Relaxed surfaces of InSnY2Cu8 (P-4m2)

Miller indices refer to the conventional cell with roughly a = 5.1 Å, c = 7.2 Å. A slab's termination, or an adsorbate's site, needn't be the most stable one. Unless it was free, the lattice is the bulk crystal's, which may come from another functional.

A (101) slab (24 Cu, 3 In, 3 Sn and 6 Y atoms), relaxed in r2SCAN with the first 12 atoms held:
36
Lattice="5.1175 0 0 0 8.7609 0 0 0 26.2138" pbc="T T F"
In 0 2.782 11.804
Sn 2.559 7.163 11.804
Cu 2.559 1.316 12.319
Cu 0 5.671 12.324
Y 2.559 4.216 12.836
Y 0 8.615 12.849
Cu 1.275 2.01 14.4
Cu 3.843 2.01 14.4
Cu 0 4.194 14.378
Cu 1.265 6.404 14.41
Cu 3.853 6.404 14.41
Cu 2.559 8.577 14.403
In 0 5.735 7.718
Sn 2.559 1.336 7.786
Cu 2.559 4.269 8.195
Cu 0 8.593 8.188
Y 0 2.817 8.607
Y 2.559 7.149 8.589
Cu 1.269 0.606 10.256
Cu 3.848 0.606 10.256
Cu 2.559 2.778 10.265
Cu 1.274 4.966 10.26
Cu 3.843 4.966 10.26
Cu 0 7.166 10.259
Sn 2.559 4.222 15.884
In 0 8.558 15.951
Cu 0 2.727 16.498
Cu 2.559 7.101 16.465
Y 2.559 1.295 17.063
Y 0 5.607 17.119
Cu 0 1.244 18.493
Cu 2.559 5.624 18.54
Cu 1.278 7.84 18.478
Cu 3.839 7.84 18.478
Cu 1.291 3.441 18.593
Cu 3.827 3.441 18.593

A (101) slab (48 Cu, 6 In, 6 Sn and 12 Y atoms), relaxed in r2SCAN with the first 32 atoms held:
72
Lattice="8.7609 0 0 0 10.235 0 0 0 27.761" pbc="T T F"
In 2.782 0 11.804
Sn 7.163 2.559 11.804
In 2.782 5.117 11.804
Sn 7.163 7.676 11.804
Cu 5.671 0 12.324
Cu 1.316 2.559 12.319
Cu 5.671 5.117 12.324
Cu 1.316 7.676 12.319
Y 8.615 0 12.849
Y 4.216 2.559 12.836
Y 8.615 5.117 12.849
Y 4.216 7.676 12.836
Cu 4.194 0 14.378
Cu 2.01 1.275 14.4
Cu 6.404 1.265 14.41
Cu 8.577 2.559 14.403
Cu 2.01 3.843 14.4
Cu 6.404 3.853 14.41
Cu 4.194 5.117 14.378
Cu 2.01 6.392 14.4
Cu 6.404 6.382 14.41
Cu 8.577 7.676 14.403
Cu 2.01 8.96 14.4
Cu 6.404 8.97 14.41
In 8.554 0 15.957
Sn 4.174 2.559 15.957
In 8.554 5.117 15.957
Sn 4.174 7.676 15.957
Cu 2.682 0 16.478
Cu 7.088 2.559 16.472
Cu 2.682 5.117 16.478
Cu 7.088 7.676 16.472
In 5.689 10.222 7.68
Sn 1.293 7.68 7.779
Cu 4.08 7.914 8.236
Cu 8.446 9.997 8.232
Cu 4.414 2.394 8.308
Cu 0.002 5.251 8.306
Y 2.677 0.15 8.583
Y 7.289 2.55 8.591
Y 2.891 5.078 8.624
Y 6.997 7.524 8.552
Cu 0.593 1.282 10.21
Cu 2.767 2.59 10.22
Cu 0.637 3.824 10.207
Cu 4.998 3.857 10.21
Cu 7.144 5.065 10.188
Cu 4.943 6.367 10.212
Cu 4.994 1.26 10.321
Cu 0.604 6.403 10.32
Cu 2.757 7.664 10.27
Cu 0.585 8.947 10.267
Cu 4.943 8.977 10.265
Cu 7.144 10.221 10.258
Y 1.235 2.571 17.02
Y 5.605 5.108 17.02
Y 5.619 0.015 17.146
Y 1.247 7.665 17.111
Cu 1.228 0.08 18.544
Cu 1.248 5.052 18.548
Cu 7.785 6.346 18.521
Cu 3.432 8.945 18.526
Cu 7.817 8.982 18.469
Cu 3.372 1.317 18.583
Cu 7.872 1.328 18.57
Cu 5.631 2.602 18.572
Cu 7.846 3.845 18.633
Cu 3.465 6.365 18.603
Cu 5.627 7.627 18.585
Cu 3.422 3.815 18.69
In 5.643 5.089 19.924
Sn 1.238 2.574 20.077

A (100) slab (24 Cu, 3 In, 3 Sn and 6 Y atoms), relaxed in r2SCAN with the first 12 atoms held:
36
Lattice="5.1175 0 0 0 7.1109 0 0 0 29.3683" pbc="T T F"
Cu 1.275 0.89 12.767
Cu 3.843 0.89 12.767
Sn 2.559 3.555 12.767
Y 0 5.344 12.767
Cu 0 2.649 14.061
Cu 2.559 6.221 14.052
In 0 0 15.326
Y 2.559 1.767 15.326
Cu 1.265 4.462 15.326
Cu 3.853 4.462 15.326
Cu 0 2.649 16.591
Cu 2.559 6.221 16.601
Y 0 5.387 7.594
Sn 2.559 3.521 7.656
Cu 1.298 0.933 7.839
Cu 3.82 0.933 7.839
Cu 0 2.734 8.894
Cu 2.559 6.193 8.89
Y 2.559 1.777 10.221
Cu 1.267 4.478 10.172
Cu 3.85 4.478 10.172
In 0 7.103 10.232
Cu 0 2.665 11.467
Cu 2.559 6.226 11.487
Cu 1.274 0.896 17.886
Cu 3.844 0.896 17.886
Sn 2.559 3.567 17.866
Y 0 5.412 17.978
Cu 0 2.647 19.091
Cu 2.559 6.196 19.119
Y 2.559 1.703 20.449
Cu 1.271 4.347 20.477
Cu 3.847 4.347 20.477
In 0 6.885 20.962
Cu 0 2.478 21.475
Cu 2.559 6.087 21.492

A (001) slab (32 Cu, 4 In, 4 Sn and 8 Y atoms), relaxed in r2SCAN with the first 20 atoms held:
48
Lattice="5.1175 0 0 0 10.235 0 0 0 29.5219" pbc="T T F"
Y 2.559 0 12.065
Y 2.559 5.117 12.065
Cu 0 1.265 12.948
Cu 0 3.853 12.948
Cu 0 6.382 12.948
Cu 0 8.97 12.948
Sn 2.559 2.559 13.854
Sn 2.559 7.676 13.854
Cu 1.265 0 14.761
Cu 3.853 0 14.761
Cu 1.265 5.117 14.761
Cu 3.853 5.117 14.761
Y 0 2.559 15.643
Y 0 7.676 15.643
Cu 2.559 1.275 16.52
Cu 2.559 3.843 16.52
Cu 2.559 6.392 16.52
Cu 2.559 8.96 16.52
In 0 0 17.41
In 0 5.117 17.41
Cu 1.257 0 7.749
Cu 3.861 0 7.749
Y 0 2.467 8.425
Y 0 7.768 8.425
Cu 2.559 1.349 9.346
Cu 2.559 8.886 9.346
Cu 2.559 3.863 9.432
Cu 2.559 6.372 9.432
In 0 5.117 10.179
In 0 0 10.337
Cu 1.259 2.552 11.16
Cu 3.858 2.552 11.16
Cu 1.259 7.683 11.16
Cu 3.858 7.683 11.16
Cu 1.29 2.543 18.313
Cu 3.827 2.543 18.313
Cu 1.29 7.692 18.313
Cu 3.827 7.692 18.313
Y 2.559 5.117 19.158
Y 2.559 0 19.419
Cu 0 1.304 20.079
Cu 0 3.803 20.053
Cu 0 6.432 20.053
Cu 0 8.93 20.079
Sn 2.559 2.605 21.071
Sn 2.559 7.63 21.071
Cu 1.34 5.117 21.606
Cu 3.777 5.117 21.606

A (211) slab (40 Cu, 5 In, 5 Sn and 10 Y atoms), relaxed in r2SCAN with the first 22 atoms held:
60
Lattice="8.7609 0 0 -2.7824 9.7571 0 0 0 25.3777" pbc="T T F"
Cu 2.15 2.03 10.902
Cu 6.544 2.027 10.915
Cu 1.467 4.464 10.922
Cu 0.773 6.91 10.924
Cu 5.139 6.924 10.927
Cu 0.1 9.348 10.919
Sn 4.38 4.026 11.192
In 2.989 8.905 11.192
Cu -0.022 2.703 12.007
Cu -1.411 7.56 12.021
Y 4.338 1.368 12.829
Y 2.929 6.258 12.822
Cu 7.238 0.928 13.101
Cu 2.15 3.387 13.105
Cu 6.544 3.374 13.102
Cu 5.872 5.811 13.098
Cu 0.773 8.247 13.094
Cu 5.139 8.251 13.08
Sn 1.391 0.49 13.371
In 0 5.368 13.371
Cu 4.361 4.023 14.199
Cu 2.967 8.923 14.186
Cu 7.311 4.894 7.912
Cu 5.912 9.753 7.914
Y 2.965 3.602 8.444
Y 1.58 8.481 8.465
In -0.089 2.651 8.699
Cu 2.113 0.745 8.787
Cu 6.504 0.696 8.785
Cu 5.825 3.124 8.765
Cu 0.746 5.551 8.794
Cu 5.115 5.571 8.763
Sn -1.456 7.54 8.828
Cu 4.422 8.01 8.797
Cu 4.328 1.35 9.738
Cu 2.935 6.247 9.739
Y 8.706 0.067 10.598
Y 7.347 4.875 10.602
Y -0.058 2.72 14.986
Y -1.426 7.593 15.019
Cu 2.877 2.294 15.318
Cu 2.164 4.687 15.302
Cu 6.483 4.694 15.274
Cu 1.463 7.155 15.273
Cu 0.781 9.563 15.284
Cu 5.083 9.574 15.297
In 5.743 1.809 15.648
Sn 4.347 6.672 15.626
Cu 1.345 0.491 16.329
Cu -0.046 5.353 16.29
Cu 7.986 1.233 17.309
Cu 7.333 3.592 17.317
Y 4.277 4.009 17.282
Cu 6.632 6.112 17.335
Cu 5.985 8.475 17.346
Y 2.863 8.89 17.267
Cu 3.423 1.07 17.388
Cu 1.962 6.034 17.407
Sn 1.351 3.127 17.803
In -0.055 8.024 17.881

A (103) slab (40 Cu, 5 In, 5 Sn and 10 Y atoms), relaxed in r2SCAN with the first 18 atoms held:
60
Lattice="5.1175 0 0 0 16.9193 0 0 0 26.0304" pbc="T T F"
Sn 2.559 2.161 11.144
In 0 10.621 11.144
Cu 0 15.23 11.928
Cu 2.559 6.76 11.952
Y 2.559 11.363 12.747
Y 0 2.913 12.767
Cu 1.265 0.22 13.042
Cu 3.853 0.22 13.042
Cu 2.559 4.447 13.023
Cu 1.275 8.673 13.026
Cu 3.843 8.673 13.026
Cu 0 12.882 13.016
In 0 5.977 13.295
Sn 2.559 14.437 13.295
Cu 2.559 2.116 14.102
Cu 0 10.586 14.079
Y 2.559 6.72 14.898
Y 0 15.189 14.918
Cu 2.559 15.997 7.862
Y 2.559 3.642 8.431
Y 0 12.111 8.423
Cu 1.275 1.003 8.729
Cu 3.843 1.003 8.729
Cu 2.559 13.706 8.738
In 0 15.298 8.703
Cu 0 5.255 8.821
Sn 2.559 6.766 8.846
Cu 1.275 9.498 8.797
Cu 3.843 9.498 8.797
Cu 0 2.928 9.678
Cu 2.559 11.413 9.708
Y 0 7.536 10.515
Y 2.559 15.959 10.52
Cu 0 0.58 10.854
Cu 1.288 4.839 10.883
Cu 3.829 4.839 10.883
Cu 2.559 9.068 10.89
Cu 1.254 13.286 10.854
Cu 3.863 13.286 10.854
Cu 1.288 4.046 15.221
Cu 3.829 4.046 15.221
Cu 0 8.31 15.189
Cu 1.259 12.503 15.225
Cu 3.859 12.503 15.225
Cu 2.559 16.808 15.222
In 0 1.377 15.42
Sn 2.559 9.837 15.555
Cu 2.559 14.479 16.242
Cu 0 5.93 16.25
Y 2.559 2.228 17.2
Cu 1.306 7.782 17.217
Cu 3.812 7.782 17.217
Y 0 10.67 17.178
Cu 2.559 12.345 17.333
Cu 1.241 16.291 17.29
Cu 3.876 16.291 17.29
Cu 0 3.727 17.39
Sn 2.559 5.304 17.731
In 0 13.735 17.747
Cu 0 1.337 18.114

A (102) slab (32 Cu, 4 In, 4 Sn and 8 Y atoms), relaxed in r2SCAN with the first 18 atoms held:
48
Lattice="5.1175 0 0 0 12.4628 0 0 0 26.2734" pbc="T T F"
Cu 1.275 6.666 11.31
Cu 3.843 6.666 11.31
Y 0 0.948 12.048
Cu 2.559 2.503 12.036
In 0 4.057 12.039
Cu 0 8.733 12.016
Cu 1.265 10.806 12.784
Cu 3.853 10.806 12.784
Cu 2.559 0.394 13.501
Y 2.559 5.065 13.49
Cu 0 6.607 13.493
Sn 2.559 8.187 13.499
Cu 1.275 2.464 14.23
Cu 3.843 2.464 14.23
Cu 0 4.53 14.936
Y 0 9.208 14.968
Cu 2.559 10.763 14.956
In 0 12.317 14.959
Y 2.559 0.861 7.685
Sn 2.559 3.957 7.735
Cu 0 2.602 7.812
Cu 2.559 8.785 7.878
Cu 1.272 10.826 8.418
Cu 3.845 10.826 8.418
In 0 8.31 8.844
Cu 0 0.418 9.024
Y 0 5.193 9.038
Cu 2.559 6.625 9.044
Cu 1.283 2.494 9.89
Cu 3.835 2.494 9.89
Y 2.559 9.186 10.498
Cu 2.559 4.586 10.573
Cu 0 10.781 10.585
Sn 2.559 12.364 10.634
Cu 1.265 6.631 15.71
Cu 3.853 6.631 15.71
Y 2.559 0.809 16.437
Cu 0 2.471 16.374
Cu 2.559 8.746 16.419
Sn 2.559 4.048 16.49
Cu 1.229 10.703 17.142
Cu 3.889 10.703 17.142
Cu 0 0.344 17.792
Cu 2.559 6.822 17.821
Y 0 5.178 17.91
In 0 8.269 18.01
Cu 1.301 2.349 18.432
Cu 3.817 2.349 18.432

A (210) slab (40 Cu, 5 In, 5 Sn and 10 Y atoms), relaxed in r2SCAN with the first 22 atoms held:
60
Lattice="7.1109 0 0 0 11.4431 0 0 0 26.7387" pbc="T T F"
Y 1.767 0 11.649
Cu 2.649 2.854 11.636
Sn 3.555 5.722 11.649
Cu 2.649 8.589 11.662
Cu 0.89 4.573 12.223
Cu 4.462 10.286 12.227
Cu 6.221 0.57 12.789
Y 5.344 3.433 12.793
Cu 6.221 6.296 12.797
In 0 9.154 12.793
Cu 0.89 2.293 13.363
Cu 4.462 8.023 13.359
Sn 3.555 1.144 13.937
Y 1.767 6.866 13.937
Cu 2.649 9.72 13.924
Cu 2.649 4.012 13.95
Cu 4.462 5.709 14.516
Cu 0.89 11.439 14.512
Cu 6.221 1.719 15.086
In 0 4.577 15.082
Cu 6.221 7.436 15.077
Y 5.344 10.299 15.082
Cu 4.569 8.023 7.893
In 7.083 6.919 8.084
Y 5.263 1.224 8.304
Cu 6.209 9.747 8.348
Cu 6.167 4.214 8.375
Cu 0.836 0.066 8.94
Cu 4.426 5.81 8.894
Sn 3.367 10.276 9.105
Y 1.831 4.663 9.161
Cu 2.564 7.462 9.203
Cu 2.645 1.678 9.44
Cu 4.403 3.43 9.85
Cu 0.907 9.167 9.912
In 0.061 2.37 10.45
Y 5.319 8.049 10.474
Cu 6.173 10.91 10.531
Cu 6.231 5.19 10.567
Cu 0.898 6.879 11.027
Cu 4.481 1.18 11.098
Cu 0.912 9.142 15.616
Cu 4.464 3.435 15.702
Y 1.706 2.229 16.235
Cu 2.679 5.087 16.162
Cu 2.619 10.827 16.199
Sn 3.646 7.899 16.273
Cu 4.442 1.134 16.844
Cu 0.812 6.85 16.844
Cu 6.224 8.651 17.301
Cu 6.163 2.821 17.456
Y 5.428 5.61 17.598
In 6.897 0.048 17.69
Cu 0.896 4.498 17.805
Cu 4.41 10.251 17.79
Cu 2.593 6.134 18.323
Cu 2.577 0.497 18.366
Y 1.707 9.072 18.402
Sn 3.546 3.365 18.553
Cu 1.027 2.296 18.821

A (201) slab (40 Cu, 5 In, 5 Sn and 10 Y atoms), relaxed in r2SCAN with the first 22 atoms held:
60
Lattice="5.1175 0 0 0 15.1146 0 0 0 28.527" pbc="T T F"
Y 2.559 6.621 12.165
Cu 2.559 3.69 12.465
Cu 2.559 11.244 12.474
Sn 2.559 0.746 12.771
Cu 1.265 9.157 13.078
Cu 3.853 9.157 13.078
Y 0 2.43 13.377
Cu 0 7.022 13.654
Cu 0 14.57 13.681
In 0 11.649 13.975
Cu 1.275 4.929 14.276
Cu 3.843 4.929 14.276
Y 2.559 13.311 14.573
Cu 2.559 2.82 14.882
Cu 2.559 10.381 14.873
Sn 2.559 7.437 15.179
Cu 1.265 0.733 15.486
Cu 3.853 0.733 15.486
Y 0 9.121 15.784
Cu 0 6.146 16.089
Cu 0 13.713 16.062
In 0 3.226 16.382
Sn 2.559 2.431 8.013
Cu 2.559 5.183 7.954
Y 0 4.093 8.581
Cu 0 1.132 8.881
In 0 13.366 9.174
Cu 1.287 6.642 9.541
Cu 3.831 6.642 9.541
Y 2.559 14.957 9.658
Cu 2.559 12.112 10.039
Cu 2.559 4.507 10.19
Sn 2.559 9.128 10.359
Cu 1.271 2.421 10.67
Cu 3.847 2.421 10.67
Y 0 10.851 10.857
Cu 0 7.918 11.242
Cu 0 0.315 11.262
In 0 4.965 11.595
Cu 1.274 13.33 11.869
Cu 3.843 13.33 11.869
Cu 1.276 11.599 16.685
Cu 3.842 11.599 16.685
Y 2.559 4.922 17.065
Cu 2.559 1.968 17.273
Cu 2.559 9.48 17.35
Sn 2.559 14.136 17.519
Cu 1.256 7.43 17.902
Cu 3.861 7.43 17.902
Y 0 0.729 18.281
Cu 0 5.277 18.43
Cu 0 12.908 18.39
In 0 9.741 18.878
Cu 1.28 3.214 19.043
Cu 3.837 3.214 19.043
Y 2.559 11.525 19.35
Cu 2.559 1.086 19.649
Cu 1.308 14.076 20.217
Cu 3.81 14.076 20.217
Cu 0 11.954 20.545

A (113) slab (48 Cu, 6 In, 6 Sn and 12 Y atoms), relaxed in r2SCAN with the first 29 atoms held:
72
Lattice="7.2372 0 0 3.6186 12.9775 0 0 0 27.6975" pbc="T T F"
Cu 2.724 1.573 11.598
Cu 4.527 8.065 11.616
Sn 7.237 2.818 11.866
Cu 2.724 4.063 12.134
Cu 8.145 10.548 12.116
Y 5.428 5.311 12.371
Cu 0.894 0.042 12.6
Cu 2.711 6.546 12.611
In 7.237 7.793 12.857
Cu 4.513 2.566 13.114
Cu 2.711 9.04 13.104
Y 5.428 10.274 13.344
Cu 8.145 5.038 13.598
Cu 9.961 11.523 13.58
Sn 7.237 12.768 13.849
Cu 6.343 1.036 14.117
Cu 4.527 7.521 14.099
Y 1.809 2.284 14.354
Cu 6.329 3.519 14.594
Cu 8.132 9.992 14.583
In 3.619 4.766 14.84
Cu 6.329 6.013 15.087
Cu 4.513 12.517 15.097
Y 9.047 7.247 15.327
Cu 4.527 2.011 15.581
Cu 6.343 8.496 15.563
Sn 3.619 9.741 15.832
Cu 8.145 4.494 16.082
Cu 6.343 10.986 16.1
Cu 1.134 0.908 7.921
Cu 2.891 10.166 8.366
Y 5.554 11.166 8.443
In 3.799 0.801 8.645
Cu 9.982 12.565 8.7
Cu 8.237 5.895 8.877
Cu 6.405 2.06 9.109
Cu 4.524 8.536 9.19
Y 1.895 3.256 9.34
Cu 6.373 4.517 9.63
Cu 8.175 11.115 9.627
Sn 3.732 5.828 9.726
Cu 6.329 7.042 10.088
Cu 0.907 0.505 10.222
Y 9.007 8.314 10.24
Cu 4.53 3.064 10.523
Cu 6.379 9.513 10.587
In 3.602 10.803 10.953
Cu 6.328 12.033 11.112
Cu 8.121 5.575 11.211
Y 5.374 0.344 11.304
Y 8.977 12.227 16.403
Cu 2.699 0.522 16.607
Cu 4.536 7.01 16.553
In 7.231 1.761 16.812
Cu 2.745 3.016 17.068
Cu 8.137 9.484 17.179
Y 5.453 4.291 17.347
Cu 4.515 12.027 17.473
Cu 2.683 5.514 17.557
Sn 7.386 6.724 17.976
Cu 4.483 1.471 18.126
Cu 2.775 8.024 18.053
Y 5.49 9.191 18.363
Cu 8.189 3.966 18.563
Cu 9.998 10.492 18.581
Cu 4.471 6.366 18.937
In 7.365 11.717 19.008
Cu 9.957 12.972 18.987
Y 1.874 1.325 19.343
Cu 6.287 2.505 19.357
Sn 3.536 3.886 19.744
Cu 4.721 11.548 19.76
